Relaxed structures: amorphous Sn67In25Si8 oxide

A learned potential made each cell by melting and quenching, and DFT then relaxed it at 0 K.

A cell of the glass, with its volume free (In8O64Si3Sn23), relaxed in r2SCAN+rVV10:
98
Lattice="10.9217 0 0 0 10.9217 0 0 0 10.9217" pbc="T T T"
Sn 9.423 5.021 0.135
Sn 1.454 10.462 0.23
Si 4.278 1.605 0.394
O 0.196 6.083 0.397
O 4.616 7.949 0.446
O 5.669 0.897 0.792
O 0.559 1.351 0.761
O 3.001 5.488 0.791
Sn 6.159 4.262 1.044
O 3.095 0.677 1.075
O 4.286 3.124 1.067
In 1.401 4.273 1.207
O 10.333 3.749 1.402
O 7.887 5.39 1.397
O 8.19 0.842 1.768
O 6.839 8.551 1.814
Sn 3.73 6.844 2.057
In 9.972 1.835 2.231
O 1.86 7.47 2.221
O 1.122 10.234 2.176
O 5.469 5.763 2.334
O 2.145 3.024 2.712
O 6.04 3.278 2.869
Sn 2.15 1 3.003
O 4.399 8.366 3.14
Si 5.914 8.929 3.144
Sn 4.053 3.525 3.305
In 7.306 6.153 3.323
In 6.906 1.393 3.385
O 3.134 5.399 3.494
Sn 1.647 8.856 3.54
O 5.785 10.484 3.633
O 8.63 2.635 3.659
O 0.3 1.261 3.843
O 3.952 1.6 3.911
O 9.057 6.786 4.081
O 2.723 10.427 4.234
O 6.675 8.075 4.331
O 10.832 8.928 4.634
O 7.183 4.72 5.001
O 2.221 7.643 5.055
O 8.484 10.351 5.059
Sn 8.578 8.323 5.211
Sn 8.97 3.656 5.305
Sn 4.557 0.156 5.366
O 4.052 3.974 5.355
O 10.817 4.201 5.402
In 10.422 0.243 5.466
O 6.254 1.547 5.458
Sn 2.921 5.792 5.459
O 9.115 1.855 6.348
Sn 5.674 4.671 6.29
O 4.688 6.419 6.255
Sn 0.766 8.065 6.388
O 3.748 9.361 6.357
O 0.938 10.226 6.578
O 9.79 7.664 6.747
O 6.06 10.221 6.68
Sn 7.571 0.569 6.786
O 1.499 6.009 6.798
O 7.32 7.363 6.824
O 3.398 1.011 6.99
In 5.421 8.292 7.107
O 8.813 4.607 7.237
In 0.189 4.503 7.445
O 8.98 10.187 7.566
O 0.941 2.587 7.836
Sn 2.537 10.208 7.782
O 6.138 3.809 7.899
O 3.529 4.242 7.966
Sn 8.67 6.589 8.095
O 1.39 8.464 8.237
Sn 2.883 2.4 8.352
O 7.365 1.53 8.649
Sn 7.843 3.501 8.796
O 10.592 6.2 8.775
O 5.426 7.722 9.15
O 3.909 9.601 9.094
O 1.661 0.44 9.306
O 2.978 6.803 9.383
O 9.793 3.6 9.536
Sn 9.162 9.782 9.453
O 7.994 5.409 9.613
O 4.188 1.807 9.719
In 0.131 1.996 9.738
O 8.4 7.874 9.744
Sn 3.604 4.926 9.857
Sn 0.908 7.399 9.927
Si 3.818 8.187 9.91
O 1.991 3.609 10.121
O 9.392 0.714 10.163
O 7.235 10.038 10.199
O 5.469 5.152 10.358
O 10.788 9.166 10.448
Sn 7.434 1.029 10.81
O 7.41 3.069 10.842
Sn 6.589 8.212 10.757
O 2.336 8.663 10.769

A cell of the glass, with its volume free (In10O67Si2Sn24), relaxed in r2SCAN+rVV10:
103
Lattice="10.971 0 0 0 10.971 0 0 0 10.971" pbc="T T T"
O 6.404 10.647 0.191
O 2.993 2.089 0.515
Si 3.753 5.701 0.686
O 0.71 10.953 0.76
O 6.152 2.413 0.992
O 7.289 5.151 1.137
O 6.831 8.298 1.125
O 9.698 7.219 1.306
O 2.679 9.134 1.342
O 9.036 10.763 1.294
O 4.711 6.792 1.437
In 4.556 1.284 1.633
In 1.433 3.336 1.608
Sn 9.331 5.154 1.644
O 3.186 4.594 1.774
Sn 7.224 10.133 2.029
O 8.81 3.246 2.145
Sn 6.666 6.631 2.318
O 0.146 4.803 2.437
In 4.288 8.558 2.547
In 9.56 1.365 2.59
Sn 1.579 10.304 2.609
O 5.282 10.439 2.607
O 0.61 1.672 2.812
O 2.949 0.709 2.902
In 6.859 3.086 3.021
O 7.553 0.89 3.187
O 8.481 6.23 3.232
Sn 9.844 7.923 3.289
O 10.846 9.704 3.296
O 5.789 5.058 3.395
O 4.757 2.472 3.475
O 8.231 9.186 3.542
O 0.98 7.139 3.566
Sn 3.873 4.29 3.741
O 5.865 7.816 3.731
O 1.942 3.744 3.914
O 3.548 6.371 4.007
O 2.949 9.292 4.031
Sn 0.503 5.351 4.401
In 4.08 0.516 4.67
Sn 0.824 2.084 4.786
O 9.787 1.373 4.871
O 7.283 3.33 5.026
O 10.456 3.805 5.04
In 8.005 10.789 4.973
Sn 5.369 6.405 5.119
Sn 2.337 7.688 5.066
O 10.055 7.065 5.209
O 1.94 0.508 5.458
O 5.936 10.71 5.485
O 4.518 4.621 5.713
O 7.125 6.49 5.893
Sn 8.868 3.028 6.065
O 1.601 6.007 6.051
O 4.117 7.612 6.205
O 1.67 3.039 6.331
O 4.49 1.866 6.357
O 1.251 8.825 6.394
O 9.221 9.804 6.367
O 7.846 1.296 6.83
Sn 10.39 8.136 6.88
Sn 5.738 0.564 7.316
Sn 4.709 3.552 7.428
O 4.059 10.261 7.42
In 1.881 10.584 7.434
O 10.354 2.1 7.536
O 8.863 4.417 7.566
Si 0.932 2.735 7.689
Sn 7.619 6.082 7.709
Sn 9.081 0.123 7.915
O 8.918 7.581 8.039
Sn 4.434 8.386 8.013
Sn 1.828 5.751 8.074
O 6.103 4.768 8.246
O 3.227 4.43 8.341
O 6.287 7.798 8.341
O 1.797 1.578 8.445
O 0.178 6.793 8.422
O 0.662 4.098 8.515
O 2.681 7.583 8.542
O 10.775 10.155 8.498
O 7.014 10.506 8.572
O 5.541 2.019 8.733
In 9.845 3.505 9.493
O 2.308 10.3 9.578
O 9.14 0.847 9.792
O 7.78 6.206 9.766
O 7.901 3.236 10.024
O 4.547 8.74 10.039
Sn 9.782 7.092 10.066
Sn 6.635 8.909 10.066
O 8.679 8.871 10.195
In 7.019 1.407 10.259
Sn 6.572 4.655 10.291
Sn 1.728 1.105 10.396
Sn 2.382 8.429 10.45
O 4.689 4.902 10.621
O 0.32 8.452 10.581
O 10.101 5.184 10.715
Sn 10.138 10.171 10.675
O 0.366 2.579 10.847
O 2.501 6.453 10.952

A cell of the glass, with its volume free (In8O64Si3Sn23), relaxed in r2SCAN+rVV10:
98
Lattice="10.7286 0 0 0 10.7286 0 0 0 10.7286" pbc="T T T"
O 4.239 5.07 0.043
O 7.263 6.402 0.098
O 10.512 4.293 0.214
Sn 2.209 5.768 0.178
O 4.934 9.604 0.191
O 7.724 3.896 0.264
O 3.357 7.43 0.375
O 9.981 10.222 0.546
Sn 5.313 6.728 0.618
O 2.292 3.725 0.714
Sn 9.071 5.628 0.688
Sn 0.21 8.49 1.078
O 9.455 1.937 1.243
Sn 0.634 2.726 1.228
Si 7.712 8.722 1.164
O 0.57 6.474 1.328
O 9.041 7.738 1.313
O 1.915 9.476 1.327
O 5.48 2.622 1.8
Sn 4.022 4.065 1.826
O 6.47 7.927 1.966
Sn 7.148 3.656 2.143
O 5.776 5.281 2.186
O 7.755 10.064 2.174
Sn 9.629 0.245 2.404
O 3.018 5.73 2.485
O 4.445 0.333 2.59
O 8.442 5.19 2.6
O 0.933 1.16 2.653
O 0.445 3.743 2.991
O 10.398 9.207 3.06
In 2.724 10.001 3.124
O 4.213 8.427 3.283
O 3.35 3.073 3.395
In 1.012 5.665 3.362
In 5.871 9.679 3.48
Sn 4.863 1.915 3.835
In 7.046 6.544 3.766
O 1.714 7.624 3.796
O 9.383 1.445 3.94
O 6.914 2.725 3.988
Sn 3.589 6.835 4.313
Sn 0.465 2.294 4.418
O 7.229 8.499 4.639
O 5.312 5.876 4.736
O 10.152 6.477 4.673
Sn 0.284 8.484 4.904
O 1.618 10.106 4.889
O 5.032 0.311 5.027
O 2.303 5.389 5.146
O 9.705 3.754 5.211
Sn 8.304 2.111 5.504
O 7.889 5.544 5.521
O 1.97 2.354 5.584
Si 9.495 5.32 5.673
O 4.718 3.053 5.827
O 7.455 0.344 5.917
O 3.812 8.045 5.962
O 9.721 9.671 5.992
O 10.13 1.555 6.342
Sn 2.95 3.928 6.322
In 6.09 4.722 6.396
Sn 7.576 9.133 6.559
In 2.641 9.677 6.675
O 1.004 8.014 6.758
In 5.531 1.146 6.897
O 7.113 2.83 6.914
Si 10.212 0.109 7.078
O 10.209 5.47 7.142
O 6.429 7.343 7.065
O 3.512 0.729 7.328
O 4.178 5.3 7.325
O 0.989 0.013 7.703
Sn 4.471 7.271 7.68
O 8.791 7.979 7.791
O 6.153 9.951 7.87
O 1.962 3.342 8.062
Sn 0.053 7.274 8.341
O 9.2 10.707 8.33
O 6.927 4.916 8.385
O 3.239 8.659 8.461
Sn 2.181 1.433 8.634
O 9.152 2.773 8.838
In 0.03 4.112 8.795
O 5.559 1.843 8.939
Sn 7.448 6.835 8.855
O 1.393 5.809 9.077
Sn 7.185 3.063 9.177
O 5.479 7.266 9.399
O 9.413 6.223 9.502
Sn 6.147 10.601 9.774
O 0.822 8.394 9.868
Sn 9.49 1.04 10.004
O 0.632 1.882 9.995
O 2.97 0.54 10.145
O 7.528 1.2 10.322
O 7.489 9.091 10.34
Sn 3.025 9.307 10.36

A cell of the glass, with its volume free (In8O64Si3Sn23), relaxed in r2SCAN+rVV10:
98
Lattice="10.801 0 0 0 10.801 0 0 0 10.801" pbc="T T T"
O 4.289 7.104 0.013
O 6.407 0.857 0.131
O 4.062 3.635 0.206
O 9.058 0.844 0.54
Sn 0.216 1.751 0.497
In 10.455 5.16 0.461
Sn 5.806 4.736 0.588
O 6.656 6.683 0.648
O 3.609 1.035 0.74
Sn 10.048 9.376 0.886
O 8.397 8.414 1.075
Si 3.529 2.558 1.354
O 7.075 3.415 1.394
O 4.636 9.493 1.522
O 0.569 10.779 1.482
O 1.904 2.721 1.569
O 10.296 3.341 1.591
In 2.589 10.129 1.732
Sn 7.417 1.295 1.85
O 8.862 5.638 1.906
Sn 5.131 7.561 1.884
O 2.2 7.884 1.864
O 5.155 5.506 2.31
O 0.948 5.614 2.454
O 10.499 8.011 2.546
O 4.279 2.837 2.722
Si 1.084 7.183 2.847
Sn 8.425 7.42 2.795
O 8.358 10.455 2.879
O 6.594 8.321 3.12
O 8.517 2.277 3.176
Sn 0.73 3.686 3.218
Sn 8.096 4.23 3.171
O 6.014 0.757 3.284
O 4.212 7.284 3.695
O 2.504 10.051 3.734
O 0.661 1.766 3.901
In 9.61 0.83 4.152
O 9.847 4.385 4.182
O 7.521 6.054 4.169
O 6.484 3.691 4.305
Sn 6.892 9.941 4.328
Sn 5.133 2.201 4.438
O 1.398 7.516 4.426
In 5.299 5.557 4.457
O 8.789 8.245 4.694
Sn 3.263 8.545 4.882
O 1.55 4.245 4.986
Sn 1.737 0.468 5.147
O 3.246 1.779 5.066
O 4.815 9.874 5.125
O 0.01 10.305 5.145
O 8.085 0.47 5.491
O 4.381 4.055 5.722
In 10.671 8.336 5.671
In 10.464 4.642 6.141
O 5.712 1.368 6.182
O 3.392 7.058 6.169
Sn 7.711 7.109 6.154
O 6.823 8.943 6.156
Sn 2.621 3.216 6.376
O 6.092 5.966 6.445
O 2.444 9.751 6.38
O 9.624 2.741 6.574
O 9.682 6.524 6.568
O 1.447 1.499 6.912
Sn 7.679 1.774 6.951
Sn 5.334 10.175 7.062
O 7.054 3.476 7.63
O 1.14 4.038 7.604
Sn 5.345 4.389 7.611
Si 3.617 7.137 7.737
O 0.073 8.788 7.682
O 6.81 0.245 8.088
O 3.74 3.073 8.109
O 4.962 8.027 8.08
Sn 10.776 2.154 8.174
O 3.75 5.61 8.256
O 7.825 7.497 8.253
In 1.858 9.969 8.45
O 4.058 10.673 8.545
O 8.926 1.412 8.612
O 2.369 7.766 8.569
Sn 9.797 7.651 8.915
In 2.481 4.188 9.404
O 6.033 5.219 9.421
O 0.773 0.73 9.475
O 9.641 5.818 9.534
Sn 6.251 7.311 9.552
Sn 7.885 0.029 9.729
O 9.317 9.501 9.728
O 0.395 3.22 9.907
O 6.356 9.278 10.019
O 2.722 9.543 10.471
Sn 4.728 10.41 10.479
O 1.677 5.598 10.608
Sn 2.32 7.487 10.607
O 0.347 8.039 10.569

A cell of the glass, with its volume free (In10O67Si3Sn23), relaxed in r2SCAN+rVV10:
103
Lattice="10.9833 0 0 0 10.9833 0 0 0 10.9833" pbc="T T T"
O 5.52 7.271 0.048
O 6.293 2.421 0.192
Sn 10.838 8.923 0.376
Sn 5.131 9.126 0.412
Sn 4.293 2.681 0.478
O 2.305 3.032 0.541
O 0.522 5.333 0.647
O 1.311 10.535 0.777
O 6.687 4.993 1.003
O 3.479 0.89 1.2
In 7.387 7.003 1.179
O 8.259 0.671 1.311
Sn 10.179 3.973 1.347
O 7.183 9.174 1.269
O 10.791 2.112 1.396
O 1.33 7.857 1.398
O 3.104 5.545 1.542
Sn 1.582 1.533 1.95
O 9.089 6.101 2.06
O 9.927 9.362 2.087
In 6.895 2.081 2.222
O 4.298 9.182 2.199
O 8.553 3.479 2.448
In 2.263 9.429 2.409
O 4.946 3.087 2.462
In 5.008 5.254 2.478
Sn 1.369 6.044 2.45
Sn 8.3 10.249 2.768
O 6.045 6.963 2.9
O 0.196 4.444 3.135
O 1.515 0.091 3.353
O 6.674 0.413 3.432
O 2.197 2.765 3.428
Si 9.398 6.71 3.506
O 10.969 7.071 3.603
Si 8.637 3.762 4.046
O 8.539 7.989 4.046
In 5.014 8.362 4.058
O 2.376 6.251 4.17
O 7.195 3.315 4.524
O 8.976 5.358 4.513
O 2.904 8.939 4.546
In 3.973 2.847 4.635
O 4.771 4.889 4.646
O 9.062 10.649 4.634
O 9.761 2.797 4.745
Sn 0.832 3.298 4.839
O 3.774 0.675 4.951
Sn 1.368 7.594 5.219
O 0.453 9.371 5.192
O 6.304 9.48 5.327
Sn 2.015 10.776 5.347
In 5.876 0.519 5.458
O 0.626 1.311 5.601
Sn 9.422 8.927 5.667
O 5.216 7.276 5.846
O 2.488 3.461 5.958
Si 5.26 5.669 6.005
Sn 9.606 1.101 6.086
O 10.424 7.253 6.091
O 5.262 2.405 6.24
O 0.286 4.68 6.262
O 7.68 1.375 6.396
O 6.801 5.27 6.414
Sn 9.495 5.581 6.589
Sn 6.988 3.282 6.655
O 2.075 7.114 7.016
O 8.035 7.884 6.99
O 8.876 3.799 7.247
O 9.724 10.236 7.159
In 2.253 5.003 7.299
O 4.376 5.261 7.346
Sn 6.152 8.821 7.253
O 1.964 10.094 7.411
O 5.52 10.754 7.537
O 10.291 1.583 7.933
O 4.621 8.083 8.298
O 9.817 6.006 8.499
O 6.4 3.153 8.628
Sn 2.569 8.354 8.553
Sn 0.113 10.722 8.563
In 10.389 3.438 8.787
Sn 5.895 1.135 8.956
O 1.313 4.224 9.009
Sn 8.47 7.349 9.031
O 7.822 0.954 9.242
O 7.238 8.943 9.21
O 7.074 5.855 9.298
In 4.931 6.192 9.278
O 1.27 1.075 9.422
O 0.779 8.86 9.423
O 2.796 6.534 9.542
O 4.07 1.617 9.631
O 3.434 9.412 10.209
O 9.849 10.282 10.175
Sn 7.165 4.057 10.287
O 4.299 4.41 10.346
Sn 2.718 0.263 10.374
O 9.172 3.802 10.524
Sn 7.913 10.532 10.604
O 5.834 10.801 10.646
Sn 2.293 4.91 10.667
O 9.199 7.662 10.849
